Relaxed surfaces of NaPt (P-6m2)

Miller indices refer to the conventional cell with roughly a = 2.9 Å, c = 5.0 Å. A slab's termination, or an adsorbate's site, needn't be the most stable one. Unless it was free, the lattice is the bulk crystal's, which may come from another functional.

A (0001) slab (6 Na and 6 Pt atoms), relaxed in r2SCAN:
12
Lattice="2.8103 0 0 0 4.8676 0 0 0 29.3029" pbc="T T F"
Na 0 4.819 7.505
Pt 0 1.661 9.822
Pt 1.405 4.046 9.848
Na 0 0.016 12.217
Na 1.405 2.433 12.233
Pt 1.405 4.062 14.647
Pt 0 1.628 14.656
Na 1.405 2.45 17.086
Na 0 4.867 17.07
Pt 0 1.612 19.455
Pt 1.405 4.094 19.481
Na 1.405 2.386 21.797

A (21-31) slab (15 Na and 15 Pt atoms), relaxed in r2SCAN with the first 12 atoms held:
30
Lattice="5.586 0 0 2.0515 6.5415 0 0 0 28.2238" pbc="T T F"
Pt 6.258 2.174 11.778
Na 2.051 4.73 11.928
Pt 4.844 4.429 12.681
Na 4.172 0.443 12.832
Pt 1.379 0.142 13.585
Na 2.758 2.698 13.735
Pt 5.551 2.396 14.488
Na 6.931 4.952 14.639
Pt 4.138 4.65 15.392
Na 3.465 0.665 15.543
Pt 0.672 0.363 16.296
Na 2.051 2.919 16.446
Na 1.413 0.975 6.336
Na 1.487 4.548 7.603
Na 4.183 2.798 7.811
Pt 4.348 5.991 8.488
Pt 1.236 1.913 9.167
Na 4.913 0.043 9.611
Pt 5.498 4.16 10.068
Na 3.434 2.521 10.683
Pt 4.104 6.466 11.018
Pt 4.896 2.641 17.064
Pt 3.586 4.979 17.892
Na 6.413 4.855 18.446
Na 2.869 0.94 18.611
Pt 5.719 0.859 18.909
Pt 4.41 3.127 19.635
Pt 3.332 5.45 20.402
Na 1.586 2.831 20.805
Na 6.204 6.51 21.278

A (10-10) slab (12 Na and 12 Pt atoms), relaxed in r2SCAN with the first 8 atoms held:
24
Lattice="4.8276 0 0 0 5.6206 0 0 0 27.8002" pbc="T T F"
Na 0 0 12.278
Na 0 2.81 12.278
Pt 2.414 1.405 13.089
Pt 2.414 4.215 13.089
Na 0 1.405 14.711
Na 0 4.215 14.711
Pt 2.414 0 15.523
Pt 2.414 2.81 15.523
Na 2.386 0 5.96
Na 4.816 2.81 6.899
Pt 2.411 1.434 8.404
Pt 2.411 4.187 8.404
Na 4.825 1.361 9.559
Na 4.825 4.259 9.559
Pt 2.413 0 10.714
Pt 2.413 2.81 10.739
Pt 2.438 1.407 17.758
Pt 2.438 4.214 17.758
Na 0.025 0 17.938
Na 0.025 2.81 17.939
Pt 2.455 0 20.008
Pt 2.455 2.81 20.011
Na 0.042 1.405 21.049
Na 0.042 4.215 21.049

A (10-11) slab (14 Na and 14 Pt atoms), relaxed in r2SCAN with the first 14 atoms held:
28
Lattice="5.6206 0 0 1.4051 5.4064 0 0 0 30.0326" pbc="T T F"
Na 1.405 3.215 11.756
Na 4.215 3.215 11.756
Pt 2.81 5.005 13.567
Pt 5.621 5.005 13.567
Na 2.81 2.12 13.93
Na 5.621 2.12 13.93
Pt 1.405 3.91 15.741
Pt 4.215 3.91 15.741
Na 1.405 1.024 16.103
Na 4.215 1.024 16.103
Pt 2.81 2.814 17.914
Pt 5.621 2.814 17.914
Na 1.405 5.335 18.276
Na 4.215 5.335 18.276
Na 5.555 1.747 6.953
Na 2.846 4.213 8.651
Na 5.645 4.34 9.233
Pt 1.417 1.633 9.425
Pt 4.195 1.697 9.447
Pt 2.803 0.625 11.475
Pt 5.623 0.64 11.467
Pt 4.195 1.868 19.934
Pt 1.427 1.861 19.951
Na 5.657 4.084 21.097
Pt 2.82 0.995 22.012
Pt 5.606 1.041 21.992
Na 2.853 3.834 22.001
Na 1.316 1.532 24.381

A (11-21) slab (24 Na and 24 Pt atoms), relaxed in r2SCAN with the first 22 atoms held:
48
Lattice="5.586 0 0 1.3445 8.7625 0 0 0 31.0099" pbc="T T F"
Na 2.051 3.697 12.132
Na 5.517 8.078 12.132
Pt 4.844 3.246 12.807
Pt 2.724 7.628 12.807
Na 2.758 1.335 13.481
Na 6.224 5.716 13.481
Pt 5.551 0.885 14.156
Pt 3.431 5.266 14.156
Na 1.345 3.355 14.83
Na 4.81 7.736 14.83
Pt 4.138 2.904 15.505
Pt 2.017 7.285 15.505
Na 2.051 0.993 16.18
Na 5.517 5.374 16.18
Pt 4.844 0.542 16.854
Pt 2.724 4.924 16.854
Na 0.638 3.013 17.529
Na 4.103 7.394 17.529
Pt 3.431 2.562 18.203
Pt 1.31 6.943 18.203
Na 1.345 0.651 18.878
Na 4.81 5.032 18.878
Na 4.353 6.165 6.013
Na 4.342 2.827 7.499
Pt 2.725 7.646 7.774
Na 1.505 4.473 7.92
Na 5.513 8.173 8.249
Pt 4.108 5.601 8.923
Pt 0.779 1.243 8.96
Na 3.293 1.696 10.225
Pt 5.338 3.503 10.184
Na 1.198 6.052 10.205
Pt 3.225 7.9 10.292
Pt 0.584 1.238 11.578
Pt 4.079 5.593 11.563
Pt 4.163 0.221 19.431
Pt 2.034 4.652 19.454
Na 3.415 7.072 20.625
Pt 2.801 2.355 20.701
Pt 6.258 6.741 20.837
Na 5.573 2.316 20.901
Pt 1.448 4.419 22.031
Pt 3.797 0.212 22.058
Na 4.164 4.648 22.161
Na 2.384 8.713 22.784
Pt 2.565 2.306 23.26
Na 5.915 6.609 23.77
Na 5.348 2.507 24.191
